Relaxed structures from a DFT study of Cr on Mo's site beside a vacancy of S in free-standing monolayer 2H-MoS2

They can include metastable forms and reference structures, such as a clean host or a free molecule. Learned potentials proposed many of the starting structures, and made any amorphous part.

A slab (CrMo35S71, charge +2, net moment 2 μB), relaxed in r2SCAN+rVV10:
107
Lattice="19.0338 0 0 -9.5169 16.4837 0 0 0 19" pbc="T T F"
S 3.188 1.861 7.93
S 15.845 1.861 7.93
S -7.916 15.526 7.887
S 7.915 15.526 7.887
S 6.35 1.846 7.979
S 9.517 1.841 7.99
S 12.684 1.846 7.979
S -1.622 4.582 7.95
S 1.621 4.581 7.95
S 4.77 4.589 7.996
S 7.934 4.587 8
S 11.1 4.587 8
S 14.263 4.589 7.995
S -3.182 7.323 7.993
S 0 7.31 7.988
S 3.181 7.323 7.993
S 6.348 7.325 8.001
S 9.516 7.325 8.004
S 12.685 7.325 8.001
S -4.759 10.062 7.99
S -1.587 10.061 7.986
S 1.586 10.061 7.986
S 4.758 10.062 7.99
S 7.93 10.061 7.988
S 11.103 10.061 7.988
S -6.331 12.796 7.959
S -3.168 12.811 7.974
S 0 12.815 7.98
S 3.167 12.812 7.974
S 6.33 12.795 7.959
S 9.516 12.796 7.953
S -4.748 15.568 7.955
S -1.583 15.571 7.976
S 1.583 15.571 7.976
S 4.748 15.568 7.955
S 0 1.753 8.169
Cr 9.516 16.298 9.332
Mo 3.152 0.014 9.47
Mo 6.341 0.007 9.523
Mo 9.517 0.002 9.535
Mo 12.692 0.007 9.523
Mo 15.881 0.014 9.47
Mo 4.758 2.748 9.537
Mo 14.276 2.748 9.538
Mo 1.621 2.784 9.483
Mo 7.93 2.75 9.547
Mo 11.103 2.75 9.547
Mo 17.412 2.784 9.484
Mo 0 5.455 9.521
Mo -1.589 8.23 9.542
Mo 1.588 8.229 9.542
Mo -3.172 10.985 9.538
Mo 0 10.983 9.536
Mo 3.171 10.986 9.538
Mo 6.346 10.986 9.537
Mo 9.517 10.992 9.533
Mo 12.687 10.986 9.537
Mo -7.921 13.735 9.487
Mo -4.763 13.736 9.515
Mo -1.589 13.736 9.529
Mo 1.589 13.735 9.53
Mo 4.763 13.736 9.515
Mo 7.92 13.735 9.488
Mo 3.174 5.495 9.552
Mo 6.348 5.497 9.558
Mo 9.517 5.497 9.559
Mo 12.685 5.497 9.558
Mo 15.859 5.495 9.552
Mo 4.76 8.24 9.553
Mo 7.93 8.243 9.556
Mo 11.103 8.242 9.556
Mo 14.273 8.24 9.553
S -8.002 15.638 10.968
S -4.791 15.582 11.05
S 8.002 15.639 10.969
S 3.12 1.827 11.051
S 6.338 1.824 11.091
S 9.516 1.827 11.098
S 12.695 1.825 11.091
S 15.914 1.827 11.051
S -1.569 4.54 11.079
S 1.568 4.539 11.079
S 4.759 4.573 11.101
S 7.931 4.575 11.112
S 11.102 4.575 11.112
S 14.274 4.573 11.101
S -3.17 7.325 11.105
S 0 7.295 11.087
S 3.169 7.325 11.105
S 6.344 7.33 11.113
S 9.516 7.33 11.112
S 12.689 7.33 11.113
S -4.759 10.081 11.098
S -1.585 10.068 11.093
S 1.584 10.068 11.093
S 4.758 10.081 11.098
S 7.933 10.086 11.098
S 11.1 10.086 11.098
S -6.355 12.84 11.07
S -3.18 12.827 11.082
S 0 12.821 11.085
S 3.18 12.828 11.082
S 6.354 12.839 11.071
S 9.517 12.85 11.057
S -1.595 15.568 11.083
S 1.594 15.568 11.083
S 4.791 15.583 11.05

A slab (CrMo35S71, charge +2, net moment 4 μB), relaxed in r2SCAN+rVV10:
107
Lattice="19.0338 0 0 -9.5169 16.4837 0 0 0 19" pbc="T T F"
S 3.177 1.855 7.941
S 15.855 1.855 7.941
S -1.618 4.599 7.945
S 1.617 4.6 7.944
S 9.516 12.782 7.946
S -7.893 15.524 7.878
S 7.892 15.524 7.878
S 6.351 1.847 7.985
S 9.516 1.839 7.997
S 12.681 1.847 7.985
S 4.77 4.587 7.999
S 7.932 4.585 8.007
S 11.1 4.585 8.007
S 14.263 4.587 7.998
S -3.182 7.329 7.996
S -0.001 7.328 7.986
S 3.181 7.33 7.996
S 6.349 7.324 8.004
S 9.516 7.319 8.006
S 12.683 7.324 8.004
S -4.757 10.062 7.991
S -1.589 10.072 7.99
S 1.587 10.072 7.99
S 4.755 10.062 7.992
S 7.926 10.055 7.99
S 11.106 10.055 7.99
S -6.332 12.792 7.964
S -3.165 12.814 7.98
S -0.001 12.819 7.987
S 3.163 12.815 7.98
S 6.33 12.792 7.964
S -4.736 15.563 7.96
S -1.582 15.573 7.986
S 1.58 15.573 7.986
S 4.735 15.563 7.96
S 0 1.746 8.137
Cr 9.516 16.264 9.305
Mo 3.166 -0.001 9.476
Mo 6.34 0.012 9.532
Mo 9.516 0.003 9.547
Mo 12.692 0.012 9.532
Mo 15.867 -0.001 9.476
Mo 4.748 2.743 9.539
Mo 14.284 2.743 9.538
Mo -1.591 2.817 9.475
Mo 1.59 2.818 9.474
Mo -0.001 5.467 9.518
Mo -1.588 8.24 9.545
Mo 1.587 8.24 9.545
Mo -3.176 10.99 9.546
Mo -0.001 10.987 9.545
Mo 3.174 10.99 9.546
Mo 6.342 10.982 9.542
Mo 9.516 10.984 9.535
Mo 12.69 10.982 9.542
Mo -4.762 13.734 9.523
Mo -1.587 13.738 9.541
Mo 1.585 13.738 9.541
Mo 4.761 13.734 9.523
Mo 7.933 13.733 9.485
Mo 11.099 13.733 9.485
Mo 7.93 2.75 9.556
Mo 11.102 2.749 9.556
Mo -3.174 5.496 9.553
Mo 3.172 5.496 9.553
Mo 6.344 5.498 9.564
Mo 9.516 5.494 9.566
Mo 12.688 5.498 9.563
Mo 4.759 8.24 9.558
Mo 7.933 8.239 9.56
Mo 11.099 8.239 9.56
Mo 14.273 8.24 9.557
S 3.091 1.837 11.045
S 15.941 1.837 11.045
S -8.002 15.643 10.963
S 8.001 15.643 10.963
S 6.331 1.829 11.1
S 9.516 1.828 11.111
S 12.701 1.829 11.1
S -1.557 4.554 11.088
S 1.555 4.554 11.089
S 4.753 4.57 11.105
S 7.928 4.576 11.12
S 11.104 4.576 11.12
S 14.279 4.57 11.105
S -3.168 7.327 11.109
S -0.001 7.305 11.087
S 3.167 7.327 11.109
S 6.345 7.33 11.12
S 9.516 7.326 11.122
S 12.688 7.33 11.12
S -4.76 10.079 11.107
S -1.587 10.073 11.102
S 1.586 10.073 11.102
S 4.758 10.079 11.108
S 7.931 10.082 11.104
S 11.101 10.081 11.104
S -6.364 12.838 11.072
S -3.18 12.829 11.094
S -0.001 12.822 11.098
S 3.179 12.829 11.094
S 6.362 12.838 11.072
S 9.516 12.839 11.062
S -4.784 15.578 11.061
S -1.596 15.571 11.096
S 1.594 15.571 11.096
S 4.783 15.578 11.061

A slab (CrMo35S71, charge +2), relaxed in r2SCAN+rVV10:
107
Lattice="19.0338 0 0 -9.5169 16.4837 0 0 0 19" pbc="T T F"
S 3.215 1.871 7.907
S 15.818 1.87 7.907
S -1.638 4.594 7.924
S 1.637 4.594 7.925
S -6.342 12.795 7.941
S -3.177 12.819 7.95
S 6.341 12.794 7.942
S 9.516 12.776 7.95
S -7.972 15.504 7.909
S 7.97 15.504 7.91
S -4.781 15.575 7.944
S 4.78 15.575 7.945
S 6.361 1.841 7.955
S 9.516 1.836 7.965
S 12.672 1.841 7.955
S 4.783 4.592 7.974
S 7.937 4.583 7.973
S 11.095 4.583 7.973
S 14.25 4.591 7.973
S -3.19 7.335 7.958
S 0 7.311 7.958
S 3.189 7.335 7.96
S 6.353 7.325 7.973
S 9.516 7.321 7.977
S 12.679 7.325 7.971
S -4.765 10.067 7.962
S -1.589 10.068 7.955
S 1.589 10.069 7.956
S 4.764 10.067 7.963
S 7.931 10.055 7.966
S 11.101 10.055 7.965
S 0 12.821 7.954
S 3.177 12.819 7.951
S -1.591 15.573 7.953
S 1.59 15.573 7.954
S -0.001 1.722 8.451
Cr 9.516 16.268 9.389
Mo 3.111 0.023 9.462
Mo 6.332 0.009 9.505
Mo 9.516 0 9.514
Mo 12.701 0.009 9.505
Mo 15.921 0.023 9.463
Mo 4.779 2.745 9.52
Mo 7.934 2.748 9.526
Mo 11.099 2.748 9.526
Mo 14.254 2.745 9.52
Mo 1.705 2.809 9.478
Mo 17.327 2.809 9.477
Mo 0 5.449 9.489
Mo 3.184 5.513 9.525
Mo 6.357 5.499 9.534
Mo 9.516 5.493 9.535
Mo 12.676 5.499 9.533
Mo 15.848 5.513 9.525
Mo -1.594 8.234 9.512
Mo 1.593 8.235 9.512
Mo 4.765 8.243 9.527
Mo 7.931 8.238 9.533
Mo 11.101 8.238 9.532
Mo 14.267 8.243 9.525
Mo -3.176 10.989 9.512
Mo -0.001 10.985 9.509
Mo 3.175 10.989 9.513
Mo 6.349 10.983 9.52
Mo 9.516 10.969 9.522
Mo 12.684 10.983 9.518
Mo -4.775 13.733 9.499
Mo -1.593 13.739 9.507
Mo 1.592 13.739 9.507
Mo 4.774 13.733 9.501
Mo 7.924 13.713 9.497
Mo 11.109 13.713 9.496
S -8.021 15.604 10.974
S -4.814 15.586 11.032
S 4.813 15.586 11.033
S 8.021 15.605 10.975
S 3.153 1.832 11.058
S 6.351 1.823 11.078
S 9.517 1.823 11.081
S 12.682 1.823 11.078
S 15.881 1.833 11.058
S -1.59 4.566 11.063
S 1.588 4.566 11.064
S 4.769 4.581 11.079
S 7.935 4.574 11.093
S 11.098 4.574 11.092
S 14.263 4.582 11.078
S -3.177 7.338 11.081
S -0.001 7.294 11.05
S 3.175 7.338 11.082
S 6.347 7.329 11.092
S 9.517 7.324 11.093
S 12.686 7.33 11.091
S -4.758 10.079 11.077
S -1.586 10.071 11.067
S 1.584 10.071 11.067
S 4.757 10.079 11.078
S 7.929 10.07 11.086
S 11.104 10.07 11.085
S -6.347 12.821 11.067
S -3.183 12.829 11.061
S -0.001 12.823 11.061
S 3.182 12.829 11.063
S 6.347 12.821 11.069
S 9.517 12.81 11.059
S -1.6 15.568 11.064
S 1.598 15.569 11.064

A slab (CrMo35S71), relaxed in r2SCAN+rVV10:
107
Lattice="19.0338 0 0 -9.5169 16.4837 0 0 0 19" pbc="T T F"
S 3.165 1.855 7.923
S 15.87 1.854 7.919
S -1.598 4.559 7.925
S 1.6 4.56 7.927
S -6.341 12.815 7.95
S 6.34 12.813 7.948
S 9.517 12.807 7.94
S -7.954 15.566 7.899
S 7.952 15.564 7.896
S 0 1.754 7.972
S 6.341 1.84 7.977
S 9.516 1.837 7.988
S 12.691 1.84 7.975
S 4.761 4.58 7.98
S 7.93 4.58 7.994
S 11.102 4.58 7.992
S 14.273 4.581 7.977
S -3.176 7.318 7.973
S 0 7.322 7.961
S 3.176 7.318 7.974
S 6.345 7.322 7.989
S 9.516 7.322 7.992
S 12.688 7.322 7.987
S -4.76 10.068 7.976
S -1.588 10.07 7.972
S 1.587 10.07 7.972
S 4.759 10.067 7.977
S 7.929 10.065 7.975
S 11.104 10.065 7.975
S -3.172 12.819 7.968
S -0.001 12.821 7.973
S 3.17 12.818 7.967
S -4.762 15.572 7.953
S -1.587 15.573 7.975
S 1.585 15.572 7.974
S 4.76 15.571 7.95
Cr 9.514 16.417 9.347
Mo 3.138 0.019 9.474
Mo 6.331 0.004 9.523
Mo 9.516 0.001 9.535
Mo 12.701 0.004 9.52
Mo 15.894 0.018 9.471
Mo -1.557 2.741 9.455
Mo 1.557 2.742 9.457
Mo 4.739 2.745 9.525
Mo 7.924 2.746 9.544
Mo 11.109 2.747 9.543
Mo 14.295 2.745 9.521
Mo -3.161 5.479 9.523
Mo 0 5.46 9.488
Mo 3.161 5.48 9.526
Mo 6.339 5.492 9.546
Mo 12.694 5.492 9.543
Mo -4.756 8.237 9.536
Mo -1.586 8.232 9.523
Mo 1.585 8.232 9.523
Mo 4.755 8.237 9.537
Mo 7.929 8.243 9.543
Mo 11.104 8.243 9.543
Mo -6.348 10.996 9.525
Mo -3.174 10.989 9.528
Mo -0.001 10.986 9.527
Mo 3.173 10.988 9.527
Mo 6.347 10.995 9.525
Mo 9.517 10.993 9.52
Mo -4.77 13.741 9.511
Mo -1.59 13.738 9.527
Mo 1.589 13.738 9.526
Mo 4.768 13.74 9.509
Mo -7.939 13.751 9.481
Mo 7.937 13.751 9.479
Mo 9.517 5.493 9.551
S 3.089 1.824 11.039
S 15.943 1.823 11.036
S -1.545 4.517 11.048
S 1.544 4.518 11.05
S 4.802 15.582 11.05
S -8.036 15.664 10.959
S 8.032 15.662 10.958
S 6.321 1.826 11.087
S 9.518 1.827 11.097
S 12.713 1.826 11.084
S 4.74 4.569 11.089
S 7.925 4.575 11.104
S 11.11 4.575 11.103
S 14.293 4.568 11.086
S -3.161 7.311 11.083
S 0 7.292 11.063
S 3.16 7.312 11.085
S 6.339 7.328 11.099
S 9.517 7.331 11.102
S 12.695 7.327 11.098
S -4.761 10.079 11.085
S -1.586 10.066 11.08
S 1.585 10.066 11.081
S 4.76 10.08 11.085
S 7.932 10.088 11.086
S 11.101 10.088 11.086
S -6.367 12.849 11.064
S -3.185 12.828 11.077
S 0 12.82 11.081
S 3.184 12.828 11.075
S 6.366 12.849 11.062
S 9.515 12.85 11.05
S -4.803 15.582 11.054
S -1.599 15.569 11.083
S 1.599 15.569 11.082

A slab (CrMo35S71, net moment 2 μB), relaxed in r2SCAN+rVV10:
107
Lattice="19.0338 0 0 -9.5169 16.4837 0 0 0 19" pbc="T T F"
S 3.185 1.857 7.931
S 15.848 1.856 7.932
S -1.612 4.577 7.935
S 1.611 4.577 7.934
S -7.915 15.529 7.887
S 7.914 15.53 7.888
S 6.35 1.842 7.98
S 9.517 1.838 7.996
S 12.684 1.842 7.982
S 4.767 4.586 7.991
S 7.933 4.583 8.002
S 11.101 4.583 8.002
S 14.266 4.586 7.992
S -3.179 7.323 7.986
S 0 7.323 7.973
S 3.178 7.323 7.986
S 6.347 7.325 7.999
S 9.517 7.324 8.003
S 12.687 7.325 7.999
S -4.757 10.065 7.988
S -1.587 10.069 7.982
S 1.586 10.069 7.982
S 4.756 10.065 7.988
S 7.928 10.063 7.988
S 11.105 10.063 7.987
S -6.331 12.8 7.958
S -3.167 12.816 7.977
S 0 12.819 7.983
S 3.167 12.816 7.978
S 6.33 12.8 7.959
S 9.516 12.799 7.954
S -4.749 15.568 7.957
S -1.583 15.571 7.981
S 1.582 15.571 7.982
S 4.748 15.568 7.958
S -0.001 1.731 8.111
Cr 9.516 16.297 9.33
Mo 3.155 0.021 9.473
Mo 6.339 0.004 9.528
Mo 9.517 0 9.543
Mo 12.694 0.004 9.529
Mo 15.878 0.021 9.474
Mo 4.753 2.748 9.531
Mo 14.28 2.748 9.532
Mo -1.588 2.779 9.463
Mo 1.588 2.779 9.462
Mo -3.164 5.489 9.541
Mo 0 5.463 9.504
Mo 3.163 5.489 9.54
Mo -4.756 8.238 9.55
Mo -1.587 8.234 9.535
Mo 1.587 8.234 9.535
Mo 4.756 8.238 9.549
Mo -6.344 10.99 9.538
Mo -3.171 10.987 9.539
Mo 0 10.985 9.538
Mo 3.171 10.987 9.539
Mo 6.343 10.99 9.538
Mo 9.516 10.989 9.533
Mo -7.922 13.737 9.488
Mo -4.764 13.736 9.519
Mo -1.588 13.737 9.536
Mo 1.587 13.737 9.536
Mo 4.763 13.736 9.52
Mo 7.921 13.737 9.489
Mo 7.927 2.748 9.551
Mo 11.106 2.748 9.552
Mo 6.343 5.496 9.555
Mo 9.517 5.495 9.561
Mo 12.69 5.496 9.556
Mo 7.929 8.243 9.555
Mo 11.104 8.243 9.555
S 3.101 1.837 11.046
S 15.933 1.837 11.048
S -8.01 15.645 10.966
S 8.01 15.645 10.967
S 6.329 1.825 11.095
S 9.516 1.827 11.105
S 12.704 1.825 11.096
S -1.549 4.534 11.074
S 1.549 4.534 11.073
S 4.747 4.571 11.097
S 7.927 4.576 11.113
S 11.106 4.576 11.113
S 14.286 4.571 11.098
S -3.163 7.317 11.1
S 0 7.295 11.074
S 3.162 7.317 11.099
S 6.34 7.329 11.111
S 9.516 7.33 11.113
S 12.693 7.329 11.112
S -4.758 10.079 11.098
S -1.585 10.067 11.093
S 1.584 10.067 11.093
S 4.757 10.078 11.099
S 7.932 10.086 11.099
S 11.102 10.086 11.099
S -6.358 12.841 11.075
S -3.181 12.827 11.087
S -0.001 12.82 11.091
S 3.18 12.827 11.087
S 6.357 12.841 11.077
S 9.517 12.85 11.057
S -4.795 15.584 11.056
S -1.597 15.569 11.091
S 1.596 15.569 11.092
S 4.794 15.584 11.057

A slab (CrMo35S71, net moment 4 μB), relaxed in r2SCAN+rVV10:
107
Lattice="19.0338 0 0 -9.5169 16.4837 0 0 0 19" pbc="T T F"
S 3.205 1.842 7.93
S 15.831 1.825 7.934
S -1.607 4.619 7.947
S 1.603 4.596 7.947
S -7.878 15.514 7.878
S 7.884 15.528 7.907
S 6.357 1.838 7.982
S 9.515 1.836 7.997
S 12.675 1.841 7.981
S 4.767 4.589 7.994
S 7.933 4.585 8.004
S 11.099 4.586 8.006
S 14.266 4.592 7.995
S -3.178 7.334 8.005
S 0.002 7.333 7.997
S 3.177 7.331 7.997
S 6.346 7.329 8.007
S 9.516 7.327 8.011
S 12.687 7.33 8.01
S -4.754 10.067 8.005
S -1.585 10.071 8.003
S 1.586 10.071 8.001
S 4.755 10.066 8.002
S 7.928 10.066 8.001
S 11.106 10.065 8.003
S -6.324 12.795 7.976
S -3.162 12.811 7.993
S 0 12.814 7.997
S 3.162 12.809 7.99
S 6.331 12.797 7.976
S 9.52 12.798 7.966
S 4.718 15.548 7.959
S -4.734 15.56 7.964
S -1.579 15.564 7.989
S 1.574 15.564 7.989
S -0.007 1.727 8.143
Cr 9.57 16.248 9.329
Mo -1.617 2.816 9.447
Mo 3.181 0.016 9.482
Mo 6.348 0.002 9.534
Mo 9.515 0.001 9.549
Mo 12.683 0.005 9.533
Mo 4.762 2.745 9.531
Mo 14.274 2.747 9.53
Mo 1.624 2.777 9.461
Mo 0.006 5.48 9.531
Mo 3.165 5.496 9.546
Mo 9.516 10.991 9.548
Mo -7.921 13.728 9.502
Mo -4.754 13.735 9.534
Mo 1.585 13.734 9.549
Mo 4.754 13.731 9.533
Mo 7.926 13.74 9.504
Mo 6.313 16.471 9.483
Mo 7.93 2.749 9.553
Mo 11.101 2.748 9.553
Mo -3.172 5.495 9.553
Mo 6.345 5.497 9.559
Mo 9.515 5.496 9.565
Mo 12.689 5.497 9.562
Mo -4.759 8.242 9.566
Mo -1.585 8.24 9.558
Mo 1.589 8.239 9.555
Mo 4.757 8.24 9.561
Mo 7.93 8.244 9.565
Mo 11.102 8.243 9.566
Mo -6.341 10.987 9.555
Mo -3.169 10.988 9.559
Mo 0.001 10.987 9.558
Mo 3.171 10.987 9.556
Mo 6.341 10.986 9.553
Mo -1.584 13.736 9.55
S 15.922 1.832 11.039
S -7.986 15.64 10.989
S 7.975 15.653 10.975
S 3.122 1.836 11.057
S 6.334 1.827 11.098
S 9.515 1.829 11.109
S 12.699 1.83 11.096
S -1.557 4.545 11.089
S 1.568 4.532 11.084
S 4.75 4.569 11.097
S 7.927 4.576 11.116
S 11.103 4.575 11.116
S 14.281 4.567 11.103
S -3.168 7.32 11.116
S 0.004 7.307 11.1
S 3.167 7.316 11.113
S 6.342 7.325 11.119
S 9.515 7.328 11.122
S 12.689 7.326 11.122
S -4.758 10.079 11.118
S -1.584 10.071 11.116
S 1.587 10.07 11.113
S 4.758 10.075 11.115
S 7.931 10.084 11.113
S 11.101 10.084 11.113
S -6.352 12.84 11.089
S -3.176 12.828 11.105
S 0.001 12.823 11.109
S 3.176 12.824 11.104
S 6.357 12.839 11.089
S 9.522 12.85 11.075
S -4.779 15.582 11.07
S -1.593 15.571 11.102
S 1.589 15.571 11.1
S 4.762 15.572 11.072

A slab (CrMo35S71, charge +1, net moment 1 μB), relaxed in r2SCAN+rVV10:
107
Lattice="19.0338 0 0 -9.5169 16.4837 0 0 0 19" pbc="T T F"
S 3.188 1.858 7.93
S 15.845 1.857 7.93
S -1.621 4.584 7.949
S 1.62 4.584 7.949
S -7.912 15.523 7.886
S 7.911 15.523 7.887
S 6.351 1.845 7.976
S 9.517 1.839 7.988
S 12.682 1.845 7.977
S 4.77 4.59 7.993
S 7.934 4.587 7.997
S 11.099 4.587 7.997
S 14.263 4.589 7.993
S -3.182 7.325 7.991
S 0 7.315 7.986
S 3.181 7.325 7.991
S 6.348 7.326 7.998
S 9.516 7.325 8
S 12.685 7.326 7.998
S -4.758 10.064 7.988
S -1.587 10.064 7.986
S 1.586 10.064 7.986
S 4.757 10.064 7.988
S 7.929 10.062 7.986
S 11.104 10.062 7.986
S -6.331 12.795 7.957
S -3.167 12.812 7.974
S 0 12.815 7.98
S 3.166 12.812 7.974
S 6.33 12.795 7.958
S 9.516 12.794 7.952
S -4.746 15.565 7.954
S -1.583 15.57 7.975
S 1.582 15.57 7.976
S 4.746 15.565 7.955
S 0 1.751 8.171
Cr 9.517 16.29 9.331
Mo 3.156 0.014 9.47
Mo 6.341 0.007 9.523
Mo 9.517 0.002 9.536
Mo 12.692 0.007 9.523
Mo 15.877 0.014 9.47
Mo 4.759 2.748 9.535
Mo 14.274 2.748 9.535
Mo 1.619 2.788 9.481
Mo 7.93 2.75 9.546
Mo 11.103 2.75 9.546
Mo 17.415 2.788 9.481
Mo 0 5.458 9.521
Mo -1.589 8.232 9.543
Mo 1.588 8.232 9.543
Mo -3.173 10.986 9.54
Mo 0 10.983 9.539
Mo 3.172 10.986 9.54
Mo 6.345 10.987 9.538
Mo 9.516 10.988 9.533
Mo 12.688 10.987 9.538
Mo -7.923 13.733 9.488
Mo -4.763 13.734 9.516
Mo -1.588 13.736 9.532
Mo 1.588 13.736 9.532
Mo 4.763 13.734 9.517
Mo 7.922 13.733 9.489
Mo 3.174 5.496 9.55
Mo 6.348 5.498 9.556
Mo 9.517 5.496 9.557
Mo 12.685 5.498 9.556
Mo 15.859 5.496 9.55
Mo 4.76 8.24 9.552
Mo 7.931 8.243 9.555
Mo 11.102 8.243 9.554
Mo 14.273 8.24 9.552
S -8 15.636 10.969
S 7.999 15.637 10.97
S 3.12 1.828 11.051
S 6.338 1.826 11.092
S 9.517 1.827 11.1
S 12.695 1.826 11.092
S 15.913 1.828 11.051
S -1.569 4.543 11.082
S 1.569 4.543 11.082
S 4.759 4.573 11.102
S 7.931 4.575 11.112
S 11.102 4.575 11.112
S 14.274 4.573 11.102
S -3.171 7.325 11.107
S 0 7.297 11.087
S 3.17 7.325 11.107
S 6.345 7.33 11.113
S 9.517 7.33 11.114
S 12.688 7.33 11.113
S -4.76 10.08 11.101
S -1.586 10.069 11.096
S 1.585 10.069 11.097
S 4.759 10.08 11.101
S 7.933 10.085 11.101
S 11.1 10.085 11.1
S -6.356 12.838 11.075
S -3.18 12.828 11.086
S 0 12.822 11.089
S 3.18 12.828 11.086
S 6.356 12.838 11.075
S 9.517 12.847 11.061
S -4.79 15.582 11.051
S -1.595 15.569 11.086
S 1.594 15.569 11.087
S 4.789 15.582 11.052

A slab (CrMo35S71, charge +1, net moment 3 μB), relaxed in r2SCAN+rVV10:
107
Lattice="19.0338 0 0 -9.5169 16.4837 0 0 0 19" pbc="T T F"
S 15.846 1.837 7.935
S 3.183 1.865 7.948
S -1.611 4.613 7.936
S -7.897 15.52 7.876
S 7.903 15.531 7.903
S 6.35 1.844 7.99
S 9.514 1.839 8
S 12.679 1.844 7.983
S 1.617 4.576 7.957
S 4.768 4.588 8.005
S 7.932 4.585 8.01
S 11.099 4.585 8.008
S 14.264 4.588 7.994
S -3.181 7.333 7.997
S 0.004 7.327 7.99
S 3.18 7.323 8
S 6.348 7.324 8.009
S 9.516 7.322 8.01
S 12.685 7.327 8.006
S -4.757 10.066 7.997
S -1.587 10.071 7.995
S 1.587 10.069 7.995
S 4.757 10.061 7.998
S 7.928 10.059 7.996
S 11.106 10.059 7.996
S -6.33 12.796 7.97
S -3.167 12.816 7.987
S -0.002 12.818 7.992
S 3.164 12.811 7.985
S 6.333 12.794 7.967
S 9.52 12.789 7.956
S -4.747 15.569 7.967
S -1.585 15.571 7.989
S 1.577 15.57 7.988
S 4.731 15.555 7.96
S -0.004 1.742 8.138
Cr 9.572 16.277 9.325
Mo 3.153 0.018 9.482
Mo 6.339 0.007 9.537
Mo 9.515 0.002 9.55
Mo 12.69 0.009 9.533
Mo 4.758 2.748 9.547
Mo 14.283 2.745 9.532
Mo -1.6 2.827 9.453
Mo 1.597 2.78 9.494
Mo -3.171 5.494 9.548
Mo 0.003 5.467 9.522
Mo -1.587 8.238 9.549
Mo -6.344 10.987 9.548
Mo 6.344 10.984 9.547
Mo 9.517 10.986 9.541
Mo -4.763 13.738 9.529
Mo -1.588 13.739 9.546
Mo 1.586 13.736 9.545
Mo 4.761 13.732 9.527
Mo 7.931 13.736 9.494
Mo 11.104 13.73 9.495
Mo 6.337 16.475 9.48
Mo 11.103 2.748 9.556
Mo 7.929 2.75 9.559
Mo 3.169 5.493 9.56
Mo 6.346 5.497 9.568
Mo 9.517 5.495 9.568
Mo 12.69 5.497 9.562
Mo -4.76 8.241 9.56
Mo 1.589 8.235 9.55
Mo 4.759 8.238 9.562
Mo 7.932 8.241 9.565
Mo 11.102 8.24 9.564
Mo -3.173 10.989 9.551
Mo 0 10.986 9.55
Mo 3.173 10.987 9.551
S 15.941 1.836 11.04
S -8.003 15.642 10.986
S 7.998 15.646 10.962
S 3.112 1.834 11.061
S 6.336 1.825 11.107
S 9.517 1.828 11.113
S 12.704 1.829 11.099
S 1.558 4.542 11.09
S -1.556 4.551 11.089
S 4.755 4.572 11.112
S 7.931 4.576 11.124
S 11.107 4.575 11.12
S 14.283 4.568 11.103
S -3.168 7.322 11.11
S 0.001 7.302 11.091
S 3.167 7.323 11.116
S 6.345 7.329 11.124
S 9.518 7.328 11.124
S 12.691 7.327 11.121
S -4.759 10.079 11.111
S -1.586 10.071 11.107
S 1.586 10.07 11.106
S 4.759 10.078 11.111
S 7.933 10.083 11.11
S 11.101 10.082 11.109
S -6.359 12.84 11.082
S -3.182 12.829 11.098
S -0.001 12.822 11.103
S 3.179 12.826 11.098
S 6.361 12.837 11.081
S 9.521 12.843 11.069
S -4.794 15.584 11.066
S -1.596 15.571 11.101
S 1.593 15.571 11.098
S 4.776 15.574 11.066
